Relaxed structures: LuH2Br

One point defect at a time was put into a sheet of LuH2Br: H vacancy (10-fold site); Lu vacancy; Br vacancy. The perfect cell has 32 atoms. Its lattice was held, and the atoms relaxed.

A sheet of LuH2Br, relaxed in r2SCAN:
32
Lattice="7.2965 0 0 -3.6482 6.3189 0 0 0 20.0133" pbc="T T F"
Br 1.824 1.053 6.543
Br 5.472 1.053 6.543
Br 0 4.213 6.543
Br 3.648 4.213 6.543
Lu 0 0 8.463
Lu 3.648 0 8.463
Lu -1.824 3.159 8.463
Lu 1.824 3.159 8.463
H 0 2.106 8.641
H 3.648 2.106 8.641
H -1.824 5.266 8.641
H 1.824 5.266 8.641
H 1.824 1.053 9.42
H 5.472 1.053 9.42
H 0 4.213 9.42
H 3.648 4.213 9.42
H 0 0 10.593
H 3.648 0 10.593
H -1.824 3.159 10.593
H 1.824 3.159 10.593
H 0 2.106 11.372
H 3.648 2.106 11.372
H -1.824 5.266 11.372
H 1.824 5.266 11.372
Lu 1.824 1.053 11.55
Lu 5.472 1.053 11.55
Lu 0 4.213 11.55
Lu 3.648 4.213 11.55
Br 0 0 13.47
Br 3.648 0 13.47
Br -1.824 3.159 13.47
Br 1.824 3.159 13.47

A sheet of LuH2Br, relaxed in PBEsol:
32
Lattice="7.2166 0 0 -3.6083 6.2497 0 0 0 20.0133" pbc="T T F"
Br 1.804 1.042 6.581
Br 5.412 1.042 6.581
Br 0 4.166 6.581
Br 3.608 4.166 6.581
Lu 0 0 8.479
Lu 3.608 0 8.479
Lu -1.804 3.125 8.479
Lu 1.804 3.125 8.479
H 0 2.083 8.669
H 3.608 2.083 8.669
H -1.804 5.208 8.669
H 1.804 5.208 8.669
H 1.804 1.042 9.412
H 5.412 1.042 9.412
H 0 4.166 9.412
H 3.608 4.166 9.412
H 0 0 10.602
H 3.608 0 10.602
H -1.804 3.125 10.602
H 1.804 3.125 10.602
H 0 2.083 11.345
H 3.608 2.083 11.345
H -1.804 5.208 11.345
H 1.804 5.208 11.345
Lu 1.804 1.042 11.534
Lu 5.412 1.042 11.534
Lu 0 4.166 11.534
Lu 3.608 4.166 11.534
Br 0 0 13.433
Br 3.608 0 13.433
Br -1.804 3.125 13.433
Br 1.804 3.125 13.433

A sheet of LuH2Br, relaxed in r2SCAN+rVV10:
32
Lattice="7.2638 0 0 -3.6319 6.2906 0 0 0 20.0133" pbc="T T F"
Br 1.816 1.048 6.55
Br 5.448 1.048 6.55
Br 0 4.194 6.55
Br 3.632 4.194 6.55
Lu 0 0 8.468
Lu 3.632 0 8.468
Lu -1.816 3.145 8.468
Lu 1.816 3.145 8.468
H 0 2.097 8.649
H 3.632 2.097 8.649
H -1.816 5.242 8.649
H 1.816 5.242 8.649
H 1.816 1.048 9.42
H 5.448 1.048 9.42
H 0 4.194 9.42
H 3.632 4.194 9.42
H 0 0 10.594
H 3.632 0 10.594
H -1.816 3.145 10.594
H 1.816 3.145 10.594
H 0 2.097 11.364
H 3.632 2.097 11.364
H -1.816 5.242 11.364
H 1.816 5.242 11.364
Lu 1.816 1.048 11.546
Lu 5.448 1.048 11.546
Lu 0 4.194 11.546
Lu 3.632 4.194 11.546
Br 0 0 13.463
Br 3.632 0 13.463
Br -1.816 3.145 13.463
Br 1.816 3.145 13.463

A neutral H vacancy (10-fold site) in a sheet of LuH2Br, 32-atom cell, spin-polarized, relaxed in r2SCAN:
31
Lattice="7.2965 0 0 -3.6482 6.3189 0 0 0 20.0133" pbc="T T F"
Br 5.472 1.074 6.528
Br -0.018 4.202 6.528
Br 3.666 4.202 6.528
Br 1.824 1.053 6.558
Lu 1.824 3.184 8.439
Lu 0.021 6.307 8.439
Lu 3.627 6.307 8.439
Lu -1.824 3.159 8.466
H 1.824 5.266 8.597
H 0.042 2.082 8.723
H 3.606 2.082 8.723
H -1.824 5.314 8.723
H 5.472 1.036 9.408
H 0.015 4.221 9.408
H 3.633 4.221 9.408
H 0.06 0.035 10.558
H 3.588 0.035 10.558
H 1.824 3.09 10.558
H -1.824 3.159 10.591
H 1.824 5.266 11.321
H -0.009 2.111 11.405
H 3.657 2.111 11.405
H -1.824 5.256 11.405
Lu 1.824 1.053 11.541
Lu 5.472 1.059 11.554
Lu -0.005 4.21 11.554
Lu 3.653 4.21 11.554
Br -1.824 3.159 13.483
Br 1.824 3.165 13.465
Br 0.005 6.316 13.465
Br 3.644 6.316 13.465

A neutral H vacancy (10-fold site) in a sheet of LuH2Br, 32-atom cell, spin-polarized, relaxed in PBEsol:
31
Lattice="7.2166 0 0 -3.6083 6.2497 0 0 0 20.0133" pbc="T T F"
Br 1.804 1.042 6.593
Br 5.412 1.064 6.562
Br -0.019 4.155 6.562
Br 3.628 4.155 6.562
Lu -1.804 3.125 8.481
Lu 1.804 3.149 8.453
Lu 0.021 6.237 8.453
Lu 3.587 6.237 8.453
H 1.804 5.208 8.621
H 0.043 2.058 8.77
H 3.565 2.058 8.77
H -1.804 5.258 8.77
H 5.412 1.023 9.395
H 0.016 4.176 9.395
H 3.593 4.176 9.395
H 0.048 0.028 10.565
H 3.56 0.028 10.565
H -1.804 3.125 10.597
H 1.804 3.069 10.565
H 1.804 5.208 11.294
H -0.006 2.087 11.377
H 3.614 2.087 11.377
H -1.804 5.201 11.377
Lu 1.804 1.042 11.519
Lu 5.412 1.045 11.534
Lu -0.003 4.165 11.534
Lu 3.611 4.165 11.534
Br -1.804 3.125 13.442
Br 1.804 3.128 13.427
Br 0.003 6.248 13.427
Br 3.605 6.248 13.427

A neutral H vacancy (10-fold site) in a sheet of LuH2Br, 32-atom cell, spin-polarized, relaxed in r2SCAN+rVV10:
31
Lattice="7.2638 0 0 -3.6319 6.2906 0 0 0 20.0133" pbc="T T F"
Br 5.448 1.069 6.535
Br -0.018 4.184 6.535
Br 3.65 4.184 6.535
Br 1.816 1.048 6.565
Lu 1.816 3.169 8.444
Lu 0.02 6.279 8.444
Lu 3.611 6.279 8.444
Lu -1.816 3.145 8.471
H 1.816 5.242 8.607
H 0.042 2.073 8.735
H 3.59 2.073 8.735
H -1.816 5.291 8.735
H 5.448 1.032 9.406
H 0.015 4.202 9.406
H 3.617 4.202 9.406
H 0.056 0.033 10.559
H 3.576 0.033 10.559
H -1.816 3.145 10.591
H 1.816 3.08 10.559
H 1.816 5.242 11.314
H -0.008 2.101 11.396
H 3.64 2.101 11.396
H -1.816 5.233 11.396
Lu 1.816 1.048 11.533
Lu 5.448 1.054 11.548
Lu -0.005 4.191 11.548
Lu 3.636 4.191 11.548
Br -1.816 3.145 13.474
Br 1.816 3.15 13.457
Br 0.004 6.288 13.457
Br 3.628 6.288 13.457

A neutral Lu vacancy in a sheet of LuH2Br, 32-atom cell, relaxed in r2SCAN:
31
Lattice="7.2965 0 0 -3.6482 6.3189 0 0 0 20.0133" pbc="T T F"
Br 1.669 1.141 6.53
Br 5.332 1.165 6.627
Br -0.169 4.276 6.627
Br 3.53 4.279 6.605
Lu 3.483 0.093 8.502
Lu 7.156 0.095 8.486
Lu 1.67 3.23 8.486
H 3.481 2.186 8.669
Lu 5.26 3.28 8.692
H 1.68 5.347 8.705
H -1.979 5.368 8.669
H -0.175 2.205 8.843
H 1.661 1.145 9.383
H 3.471 4.313 9.435
H 5.377 1.072 9.478
H -0.066 4.282 9.478
H 1.726 3.517 10.555
H 3.288 6.222 10.555
H 0.105 6.256 10.591
H 4.388 2.547 10.715
H -1.838 4.402 10.715
H -0.026 2.119 10.914
H 1.767 5.296 11.499
H 0.184 1.998 11.649
Lu 3.527 4.28 11.599
Lu 5.349 0.945 11.661
Lu 0.03 4.371 11.661
Br 0.028 0.042 13.379
Br 1.8 3.111 13.379
Br 5.451 3.17 13.415
Br 3.584 0.035 13.496

A neutral Lu vacancy in a sheet of LuH2Br, 32-atom cell, relaxed in PBEsol:
31
Lattice="7.2166 0 0 -3.6083 6.2497 0 0 0 20.0133" pbc="T T F"
Br 1.653 1.127 6.567
Br 3.498 4.228 6.643
Br 5.278 1.153 6.66
Br -0.165 4.224 6.66
Lu 3.449 0.09 8.513
Lu 7.08 0.094 8.501
Lu 1.653 3.193 8.501
H 3.441 2.161 8.687
Lu 5.206 3.242 8.708
H -1.957 5.311 8.687
H 1.665 5.286 8.749
H -0.168 2.178 8.888
H 1.646 1.131 9.399
H 3.417 4.275 9.434
H 5.303 1.044 9.468
H -0.059 4.257 9.468
H 1.701 3.468 10.563
H 0.1 6.19 10.589
H 3.258 6.165 10.563
H 4.335 2.525 10.667
H -1.826 4.355 10.667
H -0.011 2.087 10.9
H 1.747 5.239 11.457
Lu 5.299 0.95 11.635
Lu 3.488 4.234 11.581
Lu 0.021 4.308 11.635
H 0.185 1.974 11.679
Br 0.033 0.051 13.344
Br 1.774 3.068 13.344
Br 5.378 3.143 13.383
Br 3.548 0.033 13.456

A neutral Lu vacancy in a sheet of LuH2Br, 32-atom cell, relaxed in r2SCAN+rVV10:
31
Lattice="7.2638 0 0 -3.6319 6.2906 0 0 0 20.0133" pbc="T T F"
Br 1.662 1.135 6.54
Br 5.309 1.159 6.633
Br -0.168 4.256 6.633
Br 3.514 4.26 6.611
Lu 3.468 0.093 8.508
Lu 7.125 0.094 8.491
Lu 1.664 3.216 8.491
H 3.465 2.176 8.673
Lu 5.238 3.264 8.693
H -1.969 5.344 8.673
H 1.673 5.323 8.714
H -0.172 2.194 8.851
H 1.655 1.139 9.396
H 3.452 4.295 9.434
H 5.351 1.067 9.477
H -0.066 4.265 9.477
H 1.718 3.494 10.556
H 0.095 6.233 10.593
H 3.279 6.198 10.556
H 4.363 2.536 10.706
H -1.832 4.387 10.706
H -0.025 2.109 10.909
H 1.758 5.273 11.486
H 0.188 1.986 11.646
Lu 3.512 4.261 11.593
Lu 5.325 0.945 11.654
Lu 0.026 4.348 11.654
Br 0.033 0.044 13.369
Br 1.792 3.091 13.369
Br 5.424 3.157 13.409
Br 3.567 0.036 13.489

A neutral Br vacancy in a sheet of LuH2Br, 32-atom cell, spin-polarized, relaxed in r2SCAN:
31
Lattice="7.2965 0 0 -3.6482 6.3189 0 0 0 20.0133" pbc="T T F"
Br 5.472 1.041 6.539
Br 0.011 4.219 6.539
Br 3.637 4.219 6.539
Lu 0.006 0.004 8.493
Lu 3.642 0.004 8.493
Lu -1.824 3.159 8.458
Lu 1.824 3.152 8.493
H 0.018 2.096 8.556
H 3.63 2.096 8.556
H -1.824 5.287 8.556
H 1.824 5.266 8.682
H 1.824 1.053 9.414
H 5.472 1.085 9.427
H -0.027 4.197 9.427
H 3.676 4.197 9.427
H -1.824 3.159 10.604
H 1.824 3.172 10.608
H 0.011 6.313 10.608
H 3.638 6.313 10.608
H 0.002 2.105 11.372
H 3.646 2.105 11.372
H -1.824 5.268 11.372
H 1.824 5.266 11.398
Lu 1.824 1.053 11.572
Lu 5.472 1.054 11.558
Lu -0.001 4.212 11.558
Lu 3.649 4.212 11.558
Br 0 0 13.482
Br 3.648 0 13.482
Br -1.824 3.159 13.48
Br 1.824 3.159 13.482

A neutral Br vacancy in a sheet of LuH2Br, 32-atom cell, spin-polarized, relaxed in PBEsol:
31
Lattice="7.2166 0 0 -3.6083 6.2497 0 0 0 20.0133" pbc="T T F"
Br 5.412 1.027 6.583
Br 0.013 4.174 6.583
Br 3.595 4.174 6.583
Lu 0.001 0.001 8.512
Lu 3.607 0.001 8.512
Lu -1.804 3.125 8.478
Lu 1.804 3.124 8.512
H 0.016 2.074 8.578
H 3.592 2.074 8.578
H -1.804 5.226 8.578
H 1.804 5.208 8.722
H 1.804 1.042 9.387
H 5.412 1.07 9.422
H -0.024 4.153 9.422
H 3.632 4.153 9.422
H -1.804 3.125 10.614
H 1.804 3.136 10.619
H 0.01 6.244 10.619
H 3.598 6.244 10.619
H 0.002 2.082 11.343
H 3.607 2.082 11.343
H -1.804 5.21 11.343
H 1.804 5.208 11.376
Lu 5.412 1.043 11.545
Lu -0.001 4.166 11.545
Lu 3.61 4.166 11.545
Lu 1.804 1.042 11.553
Br 0.001 0.001 13.446
Br 3.607 0.001 13.446
Br -1.804 3.125 13.446
Br 1.804 3.123 13.446

A neutral Br vacancy in a sheet of LuH2Br, 32-atom cell, spin-polarized, relaxed in r2SCAN+rVV10:
31
Lattice="7.2638 0 0 -3.6319 6.2906 0 0 0 20.0133" pbc="T T F"
Br 5.448 1.036 6.548
Br 0.011 4.2 6.548
Br 3.621 4.2 6.548
Lu 0.006 0.003 8.497
Lu 3.626 0.003 8.497
Lu -1.816 3.145 8.464
Lu 1.816 3.138 8.497
H 0.017 2.087 8.565
H 3.615 2.087 8.565
H -1.816 5.262 8.565
H 1.816 5.242 8.692
H 1.816 1.048 9.413
H 5.448 1.079 9.427
H -0.027 4.178 9.427
H 3.658 4.178 9.427
H -1.816 3.145 10.605
H 1.816 3.158 10.608
H 0.011 6.284 10.608
H 3.621 6.284 10.608
H 0.002 2.096 11.363
H 3.63 2.096 11.363
H -1.816 5.245 11.363
H 1.816 5.242 11.392
Lu 1.816 1.048 11.567
Lu 5.448 1.05 11.554
Lu -0.001 4.193 11.554
Lu 3.633 4.193 11.554
Br 0 0 13.475
Br 3.632 0 13.475
Br -1.816 3.145 13.473
Br 1.816 3.145 13.475
